Relaxed surfaces of Ac2TeSe (P63/mmc)

Miller indices refer to the conventional cell with roughly a = 4.5 Å, c = 15.6 Å. A slab's termination, or an adsorbate's site, needn't be the most stable one. Unless it was free, the lattice is the bulk crystal's, which may come from another functional.

A (10-10) slab with Se2 beyond the crystal's formula (12 Ac, 8 Se and 6 Te atoms), relaxed in r2SCAN+rVV10:
26
Lattice="4.502 0 0 0 15.6582 0 0 0 27.4965" pbc="T T F"
Se 0 7.979 8.034
Se 0 15.508 8.034
Te 2.251 3.915 9.218
Ac 2.251 9.539 9.159
Ac 2.251 13.948 9.159
Ac 0 1.789 10.387
Ac 0 6.04 10.387
Te 0 11.744 10.564
Se 2.251 7.86 11.715
Se 2.251 15.628 11.715
Te 0 3.915 13.084
Ac 0 9.553 13.148
Ac 0 13.935 13.148
Ac 2.251 1.723 14.348
Ac 2.251 6.106 14.348
Te 2.251 11.744 14.413
Se 0 0.031 15.781
Se 0 7.799 15.781
Te 2.251 3.915 16.932
Ac 2.251 9.618 17.11
Ac 2.251 13.869 17.11
Ac 0 1.71 18.338
Ac 0 6.119 18.338
Te 0 11.744 18.279
Se 2.251 0.15 19.462
Se 2.251 7.679 19.462

A (10-10) slab with Se3Te beyond the crystal's formula (22 Ac, 14 Se and 12 Te atoms), relaxed in r2SCAN+rVV10:
48
Lattice="4.502 0 0 0 31.3165 0 0 0 27.4965" pbc="T T F"
Se 0 8.013 7.952
Se 0 15.664 8.049
Se 0 30.955 8.106
Te 2.251 3.839 9.111
Ac 2.251 9.542 9.143
Ac 2.251 14.071 9.152
Ac 2.251 29.36 9.268
Te 2.251 19.786 9.358
Ac 0 6.001 10.241
Ac 0 1.706 10.312
Ac 0 17.563 10.434
Te 0 11.812 10.451
Te 0 27.354 10.632
Ac 0 21.732 10.81
Se 2.251 7.76 11.63
Se 2.251 15.717 11.717
Se 2.251 31.251 11.69
Se 2.251 23.593 11.839
Te 0 3.886 12.976
Ac 0 9.538 12.987
Ac 0 13.959 13.076
Te 0 19.578 13.238
Ac 0 25.252 13.196
Ac 0 29.584 13.179
Ac 2.251 1.732 14.318
Ac 2.251 6.065 14.301
Te 2.251 11.739 14.258
Ac 2.251 17.357 14.42
Ac 2.251 21.778 14.51
Te 2.251 27.43 14.52
Se 0 7.724 15.657
Se 0 0.066 15.807
Se 0 15.6 15.779
Se 0 23.556 15.866
Ac 2.251 9.585 16.686
Te 2.251 3.963 16.865
Te 2.251 19.505 17.045
Ac 2.251 13.754 17.062
Ac 2.251 29.611 17.185
Ac 2.251 25.316 17.255
Te 0 11.531 18.139
Ac 0 1.956 18.228
Ac 0 17.245 18.344
Ac 0 21.775 18.353
Te 0 27.478 18.385
Se 2.251 0.361 19.391
Se 2.251 15.652 19.448
Se 2.251 23.304 19.545

A (10-10) slab with Se2 beyond the crystal's formula (20 Ac, 12 Se and 10 Te atoms), relaxed in r2SCAN+rVV10:
42
Lattice="4.502 0 0 0 31.3165 0 0 0 27.4965" pbc="T T F"
Se 0 31.188 8.03
Se 0 23.57 8.064
Ac 2.251 29.605 9.146
Ac 2.251 25.168 9.161
Te 2.251 4.014 9.257
Te 2.251 19.499 9.354
Ac 0 1.808 10.385
Ac 0 21.694 10.468
Te 0 27.404 10.558
Ac 0 5.987 10.656
Ac 0 17.528 10.753
Se 2.251 7.919 11.604
Se 2.251 15.573 11.606
Se 2.251 23.516 11.715
Se 2.251 31.304 11.693
Te 0 3.886 13.128
Ac 0 25.2 13.137
Ac 0 29.622 13.125
Ac 0 9.4 13.154
Ac 0 14.084 13.158
Te 0 19.594 13.334
Te 2.251 11.722 14.162
Ac 2.251 17.233 14.338
Ac 2.251 21.916 14.342
Ac 2.251 1.695 14.372
Ac 2.251 6.116 14.36
Te 2.251 27.43 14.368
Se 0 0.012 15.803
Se 0 7.801 15.782
Se 0 15.743 15.891
Se 0 23.398 15.893
Ac 2.251 13.788 16.744
Ac 2.251 25.33 16.841
Te 2.251 3.913 16.939
Ac 2.251 9.622 17.029
Ac 2.251 29.509 17.112
Te 0 11.818 18.142
Te 0 27.303 18.24
Ac 0 6.148 18.335
Ac 0 1.711 18.351
Se 2.251 7.746 19.433
Se 2.251 0.128 19.466

A (10-10) slab with SeTe beyond the crystal's formula (14 Ac, 8 Se and 8 Te atoms), relaxed in r2SCAN+rVV10:
30
Lattice="4.502 0 0 0 15.6582 0 0 0 31.3954" pbc="T T F"
Se 0 8.032 8.12
Ac 2.251 9.671 9.244
Te 2.251 3.793 9.282
Ac 0 6.015 10.375
Te 0 11.742 10.522
Ac 0 1.813 10.674
Se 2.251 7.829 11.717
Se 2.251 15.611 11.715
Te 0 3.934 13.145
Ac 0 9.576 13.122
Ac 0 13.921 13.07
Ac 2.251 1.712 14.42
Ac 2.251 6.116 14.417
Te 2.251 11.743 14.412
Se 0 0 15.698
Se 0 7.829 15.698
Te 2.251 3.915 16.984
Ac 2.251 9.542 16.978
Ac 2.251 13.946 16.975
Ac 0 1.738 18.325
Ac 0 6.083 18.273
Te 0 11.724 18.25
Se 2.251 0.047 19.681
Se 2.251 7.829 19.678
Ac 0 13.846 20.721
Te 0 3.916 20.873
Ac 0 9.643 21.021
Te 2.251 11.865 22.113
Ac 2.251 5.988 22.151
Se 0 7.626 23.276

A (10-10) slab with Ac2Se4 beyond the crystal's formula (26 Ac, 16 Se and 12 Te atoms), relaxed in r2SCAN+rVV10:
54
Lattice="9.004 0 0 0 15.6582 0 0 0 30.0958" pbc="T T F"
Ac 8.994 6.234 8.334
Se 2.241 7.977 9.062
Se 6.752 7.982 9.082
Se 2.244 15.53 9.334
Se 6.756 15.538 9.321
Te 0.004 3.845 10.442
Te 4.499 3.991 10.508
Ac 4.491 9.497 10.494
Ac 4.507 13.953 10.469
Ac 8.996 13.979 10.505
Ac 0.003 9.467 10.67
Ac 2.304 1.787 11.718
Ac 6.699 1.787 11.714
Ac 2.211 6.135 11.733
Ac 6.79 6.118 11.734
Te 6.739 11.727 11.821
Te 2.257 11.758 11.78
Se 9.001 0.008 13.025
Se 4.503 15.619 13.036
Se 4.512 7.842 13.061
Se 8.991 7.803 13.21
Ac 2.257 9.597 14.348
Te 2.238 3.935 14.368
Te 6.767 3.921 14.37
Ac 6.744 9.577 14.43
Ac 2.245 13.935 14.432
Ac 6.757 13.928 14.442
Ac 0.006 1.723 15.664
Ac 4.498 1.731 15.654
Ac 4.511 6.082 15.665
Ac 8.998 6.061 15.748
Te 0.013 11.723 15.728
Te 4.488 11.737 15.726
Se 2.264 7.856 16.885
Se 6.743 7.816 17.034
Se 6.752 0.039 17.059
Se 2.254 15.65 17.071
Te 4.516 3.931 18.275
Te 8.998 3.9 18.315
Ac 0.04 9.523 18.363
Ac 4.465 9.54 18.362
Ac 4.556 13.872 18.382
Ac 8.951 13.872 18.377
Ac 2.248 6.192 19.426
Ac 2.259 1.679 19.59
Ac 6.748 1.705 19.627
Ac 6.764 6.161 19.601
Te 6.756 11.667 19.587
Te 2.247 11.813 19.654
Se 0.007 0.128 20.762
Se 4.499 0.121 20.775
Se 0.01 7.681 21.034
Se 4.503 7.676 21.014
Ac 2.261 9.425 21.762

A (10-10) slab with SeTe beyond the crystal's formula (26 Ac, 14 Se and 14 Te atoms), relaxed in r2SCAN+rVV10:
54
Lattice="4.502 0 0 0 31.3165 0 0 0 31.3954" pbc="T T F"
Se 0 8.016 8.121
Te 2.251 3.78 9.282
Ac 2.251 9.64 9.263
Te 2.251 19.585 9.38
Ac 0 5.991 10.374
Te 0 11.706 10.548
Ac 0 1.798 10.674
Ac 0 17.517 10.713
Ac 0 21.649 10.723
Se 2.251 23.614 11.641
Se 2.251 7.804 11.733
Se 2.251 15.612 11.7
Se 2.251 31.198 11.659
Te 0 3.923 13.126
Ac 0 13.918 13.062
Ac 0 25.169 13.118
Ac 0 9.549 13.16
Te 0 19.579 13.232
Ac 0 29.663 13.151
Ac 2.251 1.71 14.407
Ac 2.251 6.071 14.425
Te 2.251 11.738 14.419
Ac 2.251 17.355 14.426
Ac 2.251 21.829 14.415
Te 2.251 27.414 14.36
Se 0 0 15.698
Se 0 7.753 15.703
Se 0 15.658 15.698
Se 0 23.564 15.692
Te 2.251 3.902 17.035
Ac 2.251 9.488 16.981
Ac 2.251 13.962 16.969
Te 2.251 19.579 16.976
Ac 2.251 25.246 16.971
Ac 2.251 29.607 16.988
Ac 0 1.654 18.245
Te 0 11.737 18.163
Ac 0 21.767 18.235
Ac 0 6.148 18.277
Ac 0 17.398 18.333
Te 0 27.394 18.27
Se 2.251 0.118 19.737
Se 2.251 15.704 19.695
Se 2.251 23.513 19.662
Se 2.251 7.702 19.754
Ac 0 9.667 20.672
Ac 0 13.8 20.682
Ac 0 29.519 20.722
Te 0 19.611 20.848
Ac 0 25.325 21.022
Te 2.251 11.731 22.016
Ac 2.251 21.676 22.133
Te 2.251 27.537 22.113
Se 0 23.3 23.275

A (10-10) slab (12 Ac, 6 Se and 6 Te atoms), relaxed in r2SCAN+rVV10:
24
Lattice="4.502 0 0 0 15.6582 0 0 0 28.7961" pbc="T T F"
Te 2.251 3.915 8.072
Ac 0 1.853 9.413
Ac 0 5.977 9.413
Se 2.251 7.924 10.354
Se 2.251 15.564 10.354
Ac 0 9.472 11.848
Ac 0 14.015 11.848
Te 0 3.915 11.923
Te 2.251 11.744 13.044
Ac 2.251 1.696 13.125
Ac 2.251 6.133 13.125
Se 0 0 14.398
Se 0 7.829 14.398
Ac 2.251 9.526 15.671
Ac 2.251 13.962 15.671
Te 2.251 3.915 15.752
Ac 0 1.643 16.948
Ac 0 6.186 16.948
Te 0 11.744 16.873
Se 2.251 0.095 18.442
Se 2.251 7.734 18.442
Ac 0 9.682 19.383
Ac 0 13.806 19.383
Te 2.251 11.744 20.724

A (10-10) slab with Se4Te2 beyond the crystal's formula (24 Ac, 16 Se and 14 Te atoms), relaxed in r2SCAN+rVV10:
54
Lattice="9.004 0 0 0 15.6582 0 0 0 30.0958" pbc="T T F"
Te 8.988 11.744 7.826
Se 2.312 7.849 9.377
Se 6.698 7.847 9.376
Se 2.312 15.638 9.377
Se 6.698 15.641 9.376
Ac 0.001 9.604 10.093
Ac 0.001 13.883 10.093
Ac 4.506 9.5 10.415
Ac 4.506 13.987 10.415
Te 9.003 3.915 10.545
Te 4.507 3.915 10.571
Ac 2.246 1.807 11.745
Ac 6.761 1.803 11.742
Ac 2.246 6.022 11.745
Ac 6.761 6.026 11.742
Te 2.263 11.744 11.793
Te 6.748 11.744 11.799
Se 0.005 7.879 12.992
Se 4.5 7.853 13.008
Se 0.005 15.609 12.992
Se 4.5 15.634 13.008
Ac 2.256 9.545 14.422
Ac 6.751 9.533 14.427
Ac 2.256 13.943 14.422
Ac 6.751 13.954 14.427
Te 2.25 3.915 14.464
Te 6.752 3.915 14.472
Te 0.001 11.744 15.632
Te 4.503 11.744 15.623
Ac 4.504 1.704 15.669
Ac 8.999 1.716 15.674
Ac 4.504 6.125 15.669
Ac 8.999 6.113 15.674
Se 2.246 0.05 17.103
Se 6.755 0.024 17.088
Se 2.246 7.78 17.103
Se 6.755 7.805 17.088
Te 4.507 3.915 18.297
Te 8.992 3.915 18.303
Ac 0.005 9.636 18.351
Ac 4.494 9.632 18.353
Ac 0.005 13.852 18.351
Ac 4.494 13.855 18.353
Te 6.748 11.744 19.525
Te 2.252 11.744 19.551
Ac 6.749 1.671 19.681
Ac 6.749 6.158 19.681
Ac 2.25 1.775 20.003
Ac 2.25 6.054 20.003
Se 4.557 0.018 20.72
Se 8.943 0.02 20.719
Se 4.557 7.811 20.72
Se 8.943 7.809 20.719
Te 2.267 3.915 22.269

A (10-10) slab with Ac4Se6 beyond the crystal's formula (24 Ac, 16 Se and 10 Te atoms), relaxed in r2SCAN+rVV10:
50
Lattice="9.004 0 0 0 15.6582 0 0 0 27.4965" pbc="T T F"
Se 4.512 7.916 8.053
Se 8.994 7.911 8.053
Se 4.512 15.571 8.053
Se 8.994 15.576 8.053
Te 2.251 3.915 9.217
Ac 2.25 9.48 9.185
Ac 6.755 9.494 9.195
Ac 2.25 14.007 9.185
Ac 6.755 13.993 9.195
Ac 4.509 1.807 10.437
Ac 8.998 1.809 10.442
Ac 4.509 6.022 10.437
Ac 8.998 6.02 10.442
Te 0.011 11.744 10.514
Te 4.492 11.744 10.502
Se 2.25 0.024 11.726
Se 2.25 7.805 11.726
Se 6.754 7.837 11.751
Se 6.754 15.65 11.751
Te 0.002 3.915 13.128
Te 4.5 3.915 13.119
Ac 0.009 9.556 13.12
Ac 4.494 9.557 13.122
Ac 0.009 13.931 13.12
Ac 4.494 13.931 13.122
Ac 2.259 1.727 14.375
Ac 6.744 1.727 14.376
Ac 2.259 6.102 14.375
Ac 6.744 6.102 14.376
Te 2.253 11.744 14.377
Te 6.751 11.744 14.369
Se 9.003 0.008 15.745
Se 9.003 7.821 15.745
Se 4.503 7.853 15.771
Se 4.503 15.634 15.771
Te 2.261 3.915 16.994
Te 6.742 3.915 16.982
Ac 2.244 9.636 17.06
Ac 6.759 9.638 17.055
Ac 6.759 13.849 17.055
Ac 2.244 13.851 17.06
Ac 4.503 1.651 18.312
Ac 9.002 1.665 18.302
Ac 4.503 6.178 18.312
Ac 9.002 6.164 18.302
Te 4.502 11.744 18.28
Se 2.241 0.087 19.444
Se 6.763 0.082 19.444
Se 2.241 7.742 19.444
Se 6.763 7.747 19.444
